Relaxed structures: R-3m KHoS2(10-14) on P63mc BeO(10-10)

2 cells of KHoS2(10-14) on 6 of BeO(10-10), with [1-210] along [1-210]; the film is strained by +1.4% and +0.8% in the plane and −0.1% along its normal. The learned potential PET-MAD placed the film on the substrate, for up to three pairs of terminations. DFT then relaxed up to 6 Å on each side of the interface, with the rest of the substrate held and the rest of the film rigid, and the same atoms of each slab alone.

The interface (84 Be, 14 Ho, 14 K, 84 O and 28 S atoms), relaxed in r2SCAN+rVV10:
224
Lattice="8.0661 0 0 0 8.7324 0 0 0 48" pbc="T T F"
O 2.688 2.743 6.679
O 5.376 2.743 6.679
O 8.065 2.743 6.679
O 2.688 7.109 6.679
O 5.376 7.109 6.679
O 8.065 7.109 6.679
Be 2.687 4.226 6.902
Be 5.376 4.226 6.902
Be 8.065 4.226 6.902
Be 2.687 8.592 6.902
Be 5.376 8.592 6.902
Be 8.065 8.592 6.902
Be 1.344 2.197 7.314
Be 4.032 2.197 7.314
Be 6.721 2.197 7.314
Be 1.344 6.563 7.314
Be 4.032 6.563 7.314
Be 6.721 6.563 7.314
O 1.342 0.538 7.379
O 4.031 0.538 7.379
O 6.72 0.538 7.379
O 1.342 4.905 7.379
O 4.031 4.905 7.379
O 6.72 4.905 7.379
O 1.343 2.722 8.972
O 4.032 2.722 8.972
O 6.721 2.722 8.972
Be 1.344 4.351 9.003
Be 4.033 4.351 9.003
Be 6.722 4.351 9.003
O 1.343 7.088 8.972
O 4.032 7.088 8.972
O 6.721 7.088 8.972
Be 1.344 8.717 9.003
Be 4.033 8.717 9.003
Be 6.722 8.717 9.003
O 0 0.537 9.73
O 2.689 0.537 9.73
O 5.377 0.537 9.73
Be 0 2.193 9.724
Be 2.688 2.193 9.724
Be 5.377 2.193 9.724
O 0 4.903 9.73
O 2.689 4.903 9.73
O 5.377 4.903 9.73
Be 0 6.559 9.724
Be 2.688 6.559 9.724
Be 5.377 6.559 9.724
Be 0 0 11.285
Be 2.689 0 11.285
Be 5.377 0 11.285
O 0 2.716 11.285
O 2.689 2.716 11.285
O 5.377 2.716 11.285
Be 0 4.366 11.285
Be 2.689 4.366 11.285
Be 5.377 4.366 11.285
O 0 7.082 11.285
O 2.689 7.082 11.285
O 5.377 7.082 11.285
O 1.344 0.533 12.061
O 4.033 0.533 12.061
O 6.722 0.533 12.061
Be 1.344 2.183 12.061
Be 4.033 2.183 12.061
Be 6.722 2.183 12.061
O 1.344 4.899 12.061
O 4.033 4.899 12.061
O 6.722 4.899 12.061
Be 1.344 6.549 12.061
Be 4.033 6.549 12.061
Be 6.722 6.549 12.061
Be 1.344 0 13.613
Be 4.033 0 13.613
Be 6.722 0 13.613
O 1.344 2.716 13.613
O 4.033 2.716 13.613
O 6.722 2.716 13.613
Be 1.344 4.366 13.613
Be 4.033 4.366 13.613
Be 6.722 4.366 13.613
O 1.344 7.082 13.613
O 4.033 7.082 13.613
O 6.722 7.082 13.613
O 0 0.533 14.389
O 2.689 0.533 14.389
O 5.377 0.533 14.389
Be 0 2.183 14.389
Be 2.689 2.183 14.389
Be 5.377 2.183 14.389
O 0 4.899 14.389
O 2.689 4.899 14.389
O 5.377 4.899 14.389
Be 0 6.549 14.389
Be 2.689 6.549 14.389
Be 5.377 6.549 14.389
Be 0 0 15.942
Be 2.689 0 15.942
Be 5.377 0 15.942
O 0 2.716 15.942
O 2.689 2.716 15.942
O 5.377 2.716 15.942
Be 0 4.366 15.942
Be 2.689 4.366 15.942
Be 5.377 4.366 15.942
O 0 7.082 15.942
O 2.689 7.082 15.942
O 5.377 7.082 15.942
O 1.344 0.533 16.718
O 4.033 0.533 16.718
O 6.722 0.533 16.718
Be 1.344 2.183 16.718
Be 4.033 2.183 16.718
Be 6.722 2.183 16.718
O 1.344 4.899 16.718
O 4.033 4.899 16.718
O 6.722 4.899 16.718
Be 1.344 6.549 16.718
Be 4.033 6.549 16.718
Be 6.722 6.549 16.718
Be 1.34 0.003 18.279
Be 4.033 0.004 18.275
Be 6.726 0.003 18.279
O 1.335 2.719 18.278
O 4.033 2.719 18.267
O 6.731 2.72 18.278
Be 1.345 4.373 18.272
Be 4.033 4.372 18.282
Be 6.721 4.373 18.272
O 1.334 7.081 18.28
O 4.033 7.078 18.265
O 6.732 7.081 18.28
O 0 0.528 19.037
O 2.685 0.537 19.021
O 5.381 0.537 19.021
Be 2.676 2.17 19.006
Be 5.39 2.169 19.006
O 0 4.902 19.02
Be 2.674 6.548 19.018
Be 5.392 6.548 19.018
Be 0 2.157 19.056
O 2.689 4.901 19.054
O 5.376 4.901 19.054
Be 0 6.554 19.089
Be 2.671 0.015 20.648
Be 5.395 0.015 20.648
O 2.695 2.732 20.593
O 5.371 2.733 20.593
Be 0 4.369 20.559
O 2.695 7.079 20.583
O 5.371 7.079 20.583
Be 0 0.012 20.665
O 0 2.716 20.677
Be 2.649 4.372 20.653
Be 5.417 4.372 20.653
O 0 7.082 20.711
Be 4.033 2.064 21.079
Be 4.033 6.473 21.116
O 1.347 0.566 21.325
O 4.033 0.57 21.28
O 6.719 0.566 21.325
Be 1.382 2.097 21.294
Be 6.684 2.096 21.294
O 1.29 4.892 21.333
O 6.776 4.893 21.334
O 4.033 4.933 21.4
Be 1.4 6.493 21.392
Be 6.666 6.493 21.392
Ho 0 4.708 23.419
S 1.986 6.638 23.544
S 6.08 6.638 23.544
K 0 0.314 23.669
S 2.021 2.823 23.697
S 6.045 2.823 23.697
Ho 4.033 4.756 23.69
K 4.033 0.302 23.797
S 0 4.665 26.251
S 4.033 4.683 26.365
Ho 1.992 2.827 26.506
Ho 6.074 2.827 26.506
K 1.987 7.177 26.561
K 6.079 7.177 26.561
S 0 0.957 26.71
S 4.033 0.972 26.732
S 2.017 2.869 29.244
S 6.05 2.869 29.244
Ho 0 0.961 29.432
Ho 4.033 0.961 29.432
K 0 5.327 29.432
K 4.033 5.327 29.432
S 2.015 7.783 29.622
S 6.048 7.783 29.622
S 0.001 0.987 32.164
S 4.034 0.987 32.164
K 2.016 3.444 32.351
K 6.049 3.444 32.351
Ho 2.016 7.811 32.351
Ho 6.049 7.811 32.351
S 4.032 5.901 32.541
S 8.065 5.901 32.541
S 2.017 7.837 35.084
S 6.05 7.837 35.084
K 0 1.562 35.271
K 4.033 1.562 35.271
Ho 0 5.928 35.271
Ho 4.033 5.928 35.271
S 2.015 4.018 35.46
S 6.048 4.018 35.46
S 0 5.915 38.048
S 4.033 5.915 38.048
Ho 2.016 4.052 38.225
Ho 6.049 4.052 38.225
K 2.017 8.356 38.22
K 6.05 8.356 38.22
S 4.032 2.128 38.292
S 8.065 2.128 38.292
Ho 4.032 1.994 40.932
Ho 8.065 1.994 40.932
S 2.018 3.921 40.968
S 6.051 3.921 40.968
S 2.017 0.248 41.302
S 6.05 0.248 41.302
K 0.004 6.456 41.288
K 4.037 6.456 41.288

The strained slab of R-3m KHoS2(10-14) alone (14 Ho, 14 K and 28 S atoms), relaxed in r2SCAN+rVV10:
56
Lattice="8.0661 0 0 0 8.7324 0 0 0 32" pbc="T T F"
K 0.002 0.4 7.066
K 4.035 0.4 7.066
S 2.017 6.574 7.081
S 6.05 6.574 7.08
S 2.017 2.94 7.415
S 6.05 2.94 7.415
Ho 0.001 4.843 7.466
Ho 4.033 4.843 7.466
Ho 2.017 2.8 10.149
Ho 6.05 2.8 10.149
S 0 4.708 10.071
S 4.033 4.708 10.071
K 2.018 7.231 10.154
K 6.05 7.233 10.152
S 0 0.955 10.322
S 4.033 0.955 10.322
S 2.017 2.84 12.895
S 6.05 2.84 12.895
Ho -0.001 0.932 13.082
Ho 4.032 0.932 13.082
K -0.001 5.298 13.082
K 4.032 5.298 13.082
S 2.015 7.755 13.272
S 6.048 7.755 13.272
S 0 0.958 15.814
S 4.033 0.958 15.814
K 2.016 3.416 16.002
K 6.049 3.416 16.002
Ho 2.016 7.782 16.001
Ho 6.049 7.782 16.001
S 4.031 5.872 16.191
S 8.064 5.872 16.191
S 2.017 7.808 18.734
S 6.05 7.808 18.734
K -0.001 1.534 18.921
K 4.032 1.534 18.921
Ho -0.001 5.9 18.921
Ho 4.032 5.9 18.921
S 2.015 3.99 19.111
S 6.048 3.99 19.111
S -0.001 5.886 21.698
S 4.032 5.886 21.698
S 4.031 2.1 21.942
S 8.064 2.1 21.942
Ho 2.015 4.023 21.876
Ho 6.049 4.023 21.876
K 2.017 8.328 21.87
K 6.05 8.328 21.87
Ho 4.031 1.966 24.582
Ho 8.064 1.966 24.582
S 2.018 3.893 24.618
S 6.051 3.893 24.618
K 0.004 6.428 24.938
K 4.037 6.428 24.938
S 2.017 0.219 24.953
S 6.05 0.219 24.953
